Relaxed surfaces of Ta2Ni4O9 (Pbcn)

Miller indices refer to the conventional cell with roughly a = 8.7 Å, b = 5.1 Å, c = 14.2 Å. A slab's termination, or an adsorbate's site, needn't be the most stable one. Unless it was free, the lattice is the bulk crystal's, which may come from another functional.

A (100) slab (32 Ni, 72 O and 16 Ta atoms), relaxed in r2SCAN:
120
Lattice="5.0694 0 0 0 14.3111 0 0 0 30.9089" pbc="T T F"
O 4.067 6 7.405
O 1.003 13.156 7.405
O 3.861 1.388 7.6
O 0.691 3.56 7.639
O 1.209 8.544 7.6
O 4.379 10.716 7.639
Ni 2.364 2.666 7.735
Ni 2.539 7.105 7.657
Ni 2.705 9.822 7.735
Ni 2.53 14.26 7.657
Ta 5.015 5.064 8.645
Ta 0.055 12.22 8.645
O 1.555 1.184 8.864
O 3.515 8.34 8.864
O 3.503 3.605 8.958
O 1.643 5.937 8.953
O 1.566 10.761 8.958
O 3.426 13.092 8.953
Ta 4.918 2.07 9.096
Ta 0.151 9.225 9.096
O 0.656 3.571 10.207
O 4.414 10.726 10.207
O 4.158 1.055 10.433
Ni 2.453 4.508 10.367
O 4.177 5.79 10.361
Ni 2.577 7.128 10.39
O 0.911 8.211 10.433
Ni 2.616 11.663 10.367
O 0.893 12.945 10.361
Ni 2.492 14.284 10.39
Ni 5.04 -0.001 11.846
O 1.659 1.045 11.804
Ni 5.039 4.497 11.842
O 1.659 5.796 11.835
Ni 0.03 7.154 11.846
O 3.41 8.2 11.804
Ni 0.03 11.652 11.842
O 3.411 12.952 11.835
O 3.252 3.597 11.979
O 1.817 10.753 11.979
Ta 2.531 2.087 13.041
Ta 2.538 9.243 13.041
O 4.221 5.945 13.239
O 0.848 13.1 13.239
O 4.224 1.241 13.318
O 1.058 3.593 13.276
O 0.845 8.397 13.318
O 4.011 10.749 13.276
Ta 2.536 5.09 13.52
Ta 2.534 12.245 13.52
O 3.276 3.59 14.576
O 1.793 10.746 14.576
Ni 0.026 0.028 14.709
O 1.669 1.39 14.722
Ni 5.063 2.677 14.696
Ni 5.043 7.184 14.709
O 3.4 8.545 14.722
Ni 0.007 9.832 14.696
O 1.666 6.132 14.761
O 3.403 13.288 14.761
O 4.201 6.132 16.148
O 0.868 13.288 16.148
Ni 2.561 0.028 16.2
O 4.204 1.39 16.187
Ni 2.528 2.677 16.213
Ni 2.509 7.184 16.2
O 0.866 8.545 16.187
Ni 2.541 9.832 16.213
O 0.741 3.59 16.333
O 4.328 10.746 16.333
Ta 0.001 5.09 17.389
Ta 5.068 12.245 17.389
O 1.689 1.241 17.591
O 3.593 3.593 17.632
O 3.38 8.397 17.591
O 1.476 10.749 17.632
O 1.686 5.945 17.67
O 3.383 13.1 17.67
Ta 5.066 2.087 17.867
Ta 0.003 9.243 17.867
O 0.717 3.597 18.93
O 4.352 10.753 18.93
Ni 2.505 -0.001 19.063
O 4.194 1.045 19.104
Ni 2.504 4.497 19.066
O 4.193 5.796 19.074
Ni 2.564 7.154 19.063
O 0.875 8.2 19.104
Ni 2.565 11.652 19.066
O 0.876 12.952 19.074
O 1.624 1.055 20.476
Ni 4.988 4.508 20.542
O 1.642 5.79 20.548
Ni 0.042 7.128 20.519
O 3.446 8.211 20.476
Ni 0.081 11.663 20.542
O 3.427 12.945 20.548
Ni 5.027 14.284 20.519
O 3.191 3.571 20.702
O 1.879 10.726 20.702
Ta 2.383 2.07 21.813
Ta 2.686 9.225 21.813
O 4.089 1.184 22.044
O 0.969 3.605 21.951
O 4.178 5.937 21.956
O 0.98 8.34 22.044
O 4.101 10.761 21.951
O 0.891 13.092 21.956
Ta 2.48 5.064 22.264
Ta 2.589 12.22 22.264
Ni 4.899 2.666 23.174
Ni 0.17 9.822 23.174
O 1.326 1.388 23.309
O 3.225 3.56 23.27
Ni 0.005 7.105 23.252
O 3.744 8.544 23.309
O 1.844 10.716 23.27
Ni 5.065 14.26 23.252
O 1.532 6 23.504
O 3.537 13.156 23.504

A (110) slab (48 Ni, 108 O and 24 Ta atoms), relaxed in r2SCAN:
180
Lattice="10.071 0 0 0 14.3111 0 0 0 26.6496" pbc="T T F"
O 8.685 1.103 7.505
O 3.722 1.496 7.467
O 8.757 5.66 7.467
O 3.649 6.053 7.505
O 1.457 8.253 7.458
O 6.443 8.679 7.536
O 1.407 12.788 7.536
O 6.493 13.214 7.458
Ni 5.055 0.104 7.646
Ni 5.228 2.753 7.634
O 6.94 3.538 7.647
O 1.905 3.617 7.647
Ni 0.192 4.402 7.634
Ni 0.02 7.051 7.646
Ni 5.086 7.284 7.662
Ni 4.927 9.918 7.659
O 3.192 10.683 7.692
O 8.227 10.784 7.692
Ni 9.962 11.549 7.659
Ni 0.05 14.182 7.662
Ta 2.476 2.131 8.818
Ta 7.511 5.025 8.818
Ta 2.239 9.202 8.796
Ta 7.274 12.265 8.796
O 1.026 0.99 8.876
O 5.985 1.369 8.929
Ta 7.935 2.015 8.894
Ta 2.899 5.14 8.894
O 0.95 5.787 8.929
O 6.062 6.166 8.876
O 9.112 8.13 8.905
O 4.161 8.528 8.942
O 9.197 12.939 8.942
O 4.077 13.336 8.905
O 9.212 3.522 8.986
O 4.177 3.634 8.986
Ta 7.645 9.263 8.981
O 0.934 10.668 9.011
O 5.969 10.799 9.011
Ta 2.609 12.203 8.981
O 1.909 3.548 10.194
O 6.944 3.608 10.194
O 3.194 10.744 10.246
O 8.23 10.723 10.246
Ni 0.053 0.006 10.433
O 8.46 1.042 10.388
O 3.455 1.379 10.413
Ni 5.202 2.674 10.442
Ni 0.166 4.482 10.442
O 8.49 5.776 10.413
O 3.425 6.114 10.388
Ni 5.089 7.149 10.433
Ni 0.009 7.162 10.411
O 1.685 8.351 10.426
O 6.64 8.425 10.41
O 1.604 13.042 10.41
O 6.72 13.115 10.426
Ni 5.045 14.304 10.411
Ni 4.991 9.834 10.472
Ni 10.027 11.633 10.472
Ni 7.554 0.003 11.843
O 5.89 1.223 11.816
Ni 2.563 2.657 11.837
Ni 7.599 4.499 11.837
O 0.854 5.933 11.816
Ni 2.518 7.153 11.843
Ni 7.548 7.169 11.842
O 9.204 8.199 11.843
O 4.168 13.267 11.843
Ni 2.513 14.297 11.842
O 0.92 1.221 11.852
O 5.956 5.934 11.852
O 4.185 8.518 11.866
Ni 2.448 9.823 11.851
Ni 7.484 11.643 11.851
O 9.221 12.948 11.866
O 4.35 3.576 12.013
O 9.386 3.579 12.013
O 0.686 10.735 12.084
O 5.722 10.732 12.084
Ta 9.912 2.071 13.184
Ta 4.876 5.085 13.184
Ta 9.828 9.234 13.229
Ta 4.793 12.233 13.229
O 8.394 1.037 13.305
O 3.394 1.373 13.338
O 1.542 3.573 13.317
O 6.578 3.583 13.317
O 8.43 5.782 13.338
O 3.359 6.119 13.305
O 6.712 8.193 13.345
O 1.641 8.529 13.311
O 3.493 10.728 13.332
O 8.529 10.738 13.332
O 6.677 12.938 13.311
O 1.677 13.274 13.345
Ta 5.278 2.079 13.421
Ta 0.243 5.077 13.421
Ta 5.195 9.227 13.465
Ta 0.159 12.24 13.465
O 4.349 3.579 14.566
O 9.385 3.577 14.566
O 0.685 10.732 14.636
O 5.721 10.735 14.636
Ni 7.558 0.014 14.808
O 5.903 1.044 14.807
O 0.85 1.363 14.783
Ni 2.587 2.668 14.799
Ni 7.623 4.488 14.799
O 5.886 5.793 14.783
O 0.867 6.112 14.807
Ni 2.523 7.142 14.808
Ni 7.553 7.158 14.806
O 4.115 8.377 14.798
O 9.217 8.378 14.834
Ni 2.472 9.813 14.812
Ni 7.508 11.654 14.812
O 4.181 13.088 14.834
O 9.151 13.09 14.798
Ni 2.517 14.308 14.806
Ni 5.026 0.007 16.239
O 3.351 1.196 16.224
O 8.467 1.269 16.24
Ni 0.044 2.678 16.178
Ni 5.08 4.477 16.178
O 3.431 5.886 16.24
O 8.386 5.96 16.224
Ni 10.062 7.149 16.239
Ni 4.982 7.162 16.217
O 1.581 8.535 16.237
Ni 9.905 9.829 16.207
Ni 4.869 11.638 16.207
O 6.616 12.932 16.237
Ni 10.018 14.305 16.217
O 6.646 8.198 16.262
O 1.611 13.269 16.262
O 1.841 3.589 16.404
O 6.877 3.567 16.404
O 3.127 10.703 16.456
O 8.162 10.763 16.456
O 4.102 3.512 17.638
O 9.137 3.643 17.638
O 5.994 0.975 17.744
O 0.874 1.372 17.708
Ta 7.462 2.108 17.669
Ta 2.426 5.048 17.669
O 5.91 5.783 17.708
O 0.959 6.181 17.744
O 9.121 8.524 17.721
O 5.894 10.677 17.664
O 0.859 10.789 17.664
O 4.086 12.943 17.721
O 4.009 8.145 17.773
Ta 7.172 9.171 17.756
Ta 2.56 9.286 17.832
Ta 7.595 12.18 17.832
Ta 2.136 12.296 17.756
O 9.045 13.321 17.773
Ta 2.797 2.046 17.854
Ta 7.832 5.109 17.854
Ni 10.021 0.129 18.987
Ni 0.109 2.762 18.99
O 1.844 3.527 18.957
O 6.879 3.628 18.957
Ni 5.144 4.393 18.99
Ni 4.985 7.027 18.987
Ni 10.051 7.26 19.004
Ni 9.879 9.909 19.016
O 8.166 10.694 19.002
O 3.131 10.773 19.002
Ni 4.843 11.558 19.016
Ni 5.016 14.207 19.004
O 8.664 1.523 19.114
O 3.628 5.632 19.114
O 6.422 8.259 19.145
O 1.386 13.208 19.145
O 3.578 1.098 19.192
O 8.614 6.058 19.192
O 1.314 8.651 19.183
O 6.349 12.816 19.183

A (102) slab (32 Ni, 72 O and 16 Ta atoms), relaxed in r2SCAN:
120
Lattice="5.0694 0 0 0 22.5325 0 0 0 25.954" pbc="T T F"
O 3.679 2.219 7.518
O 1.88 5.591 7.68
O 3.477 17.05 7.735
O 4.479 13.882 7.762
Ni 2.596 3.65 7.875
Ni 3.164 15.16 8.054
O 4.35 7.015 8.332
O 0.635 10.817 8.272
O 0.93 18.483 8.322
O 4.38 22.139 8.316
O 0.856 3.19 8.404
Ni 5.068 8.798 8.498
Ni 0.074 20.356 8.453
Ni 0.175 5.021 8.61
Ni 0.106 16.694 8.625
Ta 4.964 1.482 8.728
O 1.802 8.346 8.905
Ta 4.869 12.408 8.862
O 3.406 19.738 8.993
Ta 2.648 6.634 9.055
Ta 2.593 18.09 9.121
O 1.64 0.721 9.283
O 1.808 15.874 9.31
Ni 2.682 21.624 9.271
O 3.435 4.587 9.427
Ni 2.341 10.132 9.395
O 3.181 11.902 9.404
O 4.138 9.429 10.08
O 0.986 20.716 10.098
O 1.136 5.627 10.211
O 4.063 16.923 10.232
O 0.748 13.019 10.327
O 4.182 1.81 10.364
O 3.31 6.614 11
O 1.843 17.889 10.983
Ni 2.475 1.126 11.083
Ta 2.582 4.509 11.242
O 1.618 10.494 11.242
Ni 2.444 12.366 11.216
O 3.35 14.147 11.198
Ta 2.53 15.803 11.202
O 3.405 21.774 11.182
O 1.687 2.907 11.281
Ta 0.039 21.085 11.638
Ta 4.983 9.716 11.715
Ni 0.015 6.116 11.792
Ni 0.051 17.436 11.825
O 0.86 15.429 12.043
Ni 5.043 2.258 12.057
O 4.271 4.176 12.077
O 0.721 7.99 12.139
Ni 5.032 13.515 12.068
O 4.381 19.277 12.139
O 0.869 0.243 12.213
O 4.144 11.501 12.229
Ni 2.592 18.61 12.735
O 1.695 5.361 12.836
Ni 2.516 7.272 12.753
O 3.433 16.597 12.816
O 3.551 8.978 12.986
O 1.519 20.276 12.968
O 3.375 1.361 13.118
O 1.637 12.657 13.138
Ni 2.477 10.644 13.219
Ni 2.553 21.982 13.201
O 4.2 6.478 13.741
O 0.925 17.753 13.725
O 0.688 9.977 13.815
O 4.348 21.264 13.815
O 0.798 2.546 13.877
Ni 0.027 4.463 13.897
O 4.209 13.825 13.911
Ni 0.037 15.739 13.886
Ni 5.019 11.818 14.129
Ni 5.054 0.606 14.162
Ta 0.086 19.538 14.239
Ta 5.03 8.169 14.316
Ta 2.487 2.212 14.712
O 3.382 3.815 14.673
Ni 2.625 16.888 14.738
O 3.451 18.76 14.712
O 1.664 7.48 14.772
Ta 2.539 13.452 14.752
O 1.719 15.107 14.756
Ni 2.595 5.596 14.871
O 1.759 0.108 14.954
O 3.226 11.365 14.971
O 0.888 4.911 15.59
O 4.321 16.235 15.627
O 3.934 1.095 15.743
O 1.006 12.331 15.722
O 4.083 8.538 15.856
O 0.931 19.825 15.874
O 1.634 2.134 16.527
O 1.889 17.352 16.55
O 3.261 13.38 16.644
Ni 2.728 19.122 16.559
O 3.429 6.001 16.671
Ni 2.387 7.63 16.683
Ta 2.477 11.164 16.833
Ta 2.422 0.087 16.899
O 1.663 9.516 16.961
O 3.267 20.908 17.049
Ta 0.201 16.846 17.092
Ta 0.105 5.239 17.226
Ni 4.894 1.701 17.344
Ni 4.963 12.56 17.329
Ni 4.995 8.898 17.501
Ni 0.001 20.456 17.456
O 4.214 3.531 17.55
O 0.689 7.115 17.638
O 4.14 10.771 17.632
O 0.719 22.239 17.622
O 4.435 18.437 17.682
Ni 1.906 14.094 17.9
Ni 2.474 3.071 18.079
O 1.592 12.205 18.219
O 0.59 15.372 18.192
O 3.189 1.131 18.274
O 1.391 4.503 18.436

A (101) slab (32 Ni, 72 O and 16 Ta atoms), relaxed in r2SCAN:
120
Lattice="5.0694 0 0 0 16.7491 0 0 0 31.2193" pbc="T T F"
O 4.499 4.508 7.387
O 3.444 12.598 7.766
Ni 5.051 11.831 8.441
O 0.822 13.624 8.744
O 0.884 2.377 9.008
Ta 0.103 4.236 8.952
O 1.752 5.174 9.032
O 1.625 10.853 8.953
Ta 2.476 12.851 9.294
Ni 2.575 1.612 9.451
Ni 4.983 15.205 9.459
Ni 2.608 6.744 9.6
O 4.128 0.352 9.94
O 3.349 8.49 9.943
O 3.315 14.434 9.931
O 3.674 3.076 10.016
O 3.984 11.413 10.023
O 4.257 5.743 10.149
Ta 2.466 10.087 10.518
Ni 5.013 7.618 10.716
Ni 2.532 4.519 10.807
Ni 2.615 15.983 10.812
Ta 0.041 1.9 10.946
O 1.779 12.073 11.142
O 1.74 0.984 11.197
O 0.815 9.372 11.226
O 0.833 15.14 11.161
O 0.79 3.664 11.311
O 1.642 6.516 11.391
Ni 5.051 11.374 11.696
Ni 0.012 5.332 12.06
O 3.359 10.273 12.373
O 4.208 7.32 12.493
O 4.242 1.616 12.573
O 4.319 13.013 12.634
O 3.366 15.687 12.632
O 3.289 4.657 12.657
Ta 0.015 14.828 12.793
Ni 2.525 12.156 12.972
Ni 2.551 0.732 13.143
Ni 5.022 9.141 13.088
Ta 2.526 6.739 13.209
O 1.645 8.265 13.716
O 0.84 11.047 13.653
O 1.461 13.681 13.743
O 1.708 2.362 13.828
O 1.081 5.332 13.758
O 0.866 16.32 13.847
Ta 2.558 3.907 14.333
Ni 5.06 1.508 14.369
Ni 2.507 9.912 14.358
Ni 2.534 15.194 14.498
Ta 5.051 12.503 14.735
O 3.298 6.01 14.868
O 4.207 8.996 14.885
O 3.363 11.655 14.942
O 4.326 14.354 14.86
O 4.25 3.33 15.003
O 3.393 0.331 15.097
Ni 0.008 5.275 15.445
Ni 5.062 15.996 15.775
O 1.676 4.19 16.122
O 0.819 1.192 16.217
O 1.707 9.615 16.278
O 0.862 12.274 16.335
O 0.743 6.917 16.36
O 1.771 15.26 16.351
Ta 0.019 8.767 16.484
Ni 2.535 6.076 16.721
Ta 2.511 0.614 16.886
Ni 0.01 3.013 16.851
Ni 2.563 11.359 16.861
O 3.361 2.159 17.391
O 4.204 4.951 17.373
O 3.608 7.59 17.476
O 3.425 13.005 17.503
O 3.988 15.938 17.461
O 4.229 10.224 17.566
Ta 2.544 14.532 18.01
Ni 2.518 3.79 18.077
Ni 0.047 12.129 18.131
Ni 2.544 9.114 18.247
Ta 5.054 6.443 18.426
O 0.827 2.906 18.646
O 1.703 5.584 18.587
O 0.75 8.257 18.585
O 1.78 16.613 18.562
O 0.861 13.95 18.726
O 1.71 10.998 18.846
Ni 5.058 15.938 19.159
Ni 0.018 9.896 19.523
O 3.427 14.754 19.828
O 4.279 0.857 19.908
O 3.329 3.538 20.022
O 4.254 11.899 19.994
O 4.237 6.13 20.058
O 3.29 9.198 20.077
Ta 5.028 2.621 20.273
Ni 2.538 0.002 20.412
Ni 2.455 5.288 20.407
Ni 0.056 13.652 20.503
Ta 2.603 11.183 20.701
O 0.812 15.528 21.07
O 1.395 1.445 21.204
O 1.085 9.857 21.196
O 0.941 4.17 21.279
O 1.755 6.836 21.288
O 1.721 12.78 21.276
Ni 2.461 14.527 21.619
Ni 2.495 2.909 21.768
Ni 0.087 6.066 21.761
Ta 2.594 8.419 21.926
O 4.186 2.144 22.212
O 3.317 16.097 22.187
Ta 4.966 0.285 22.267
O 3.445 10.417 22.266
O 4.247 7.646 22.475
Ni 0.019 9.439 22.778
O 1.625 8.672 23.454
O 0.57 0.013 23.832
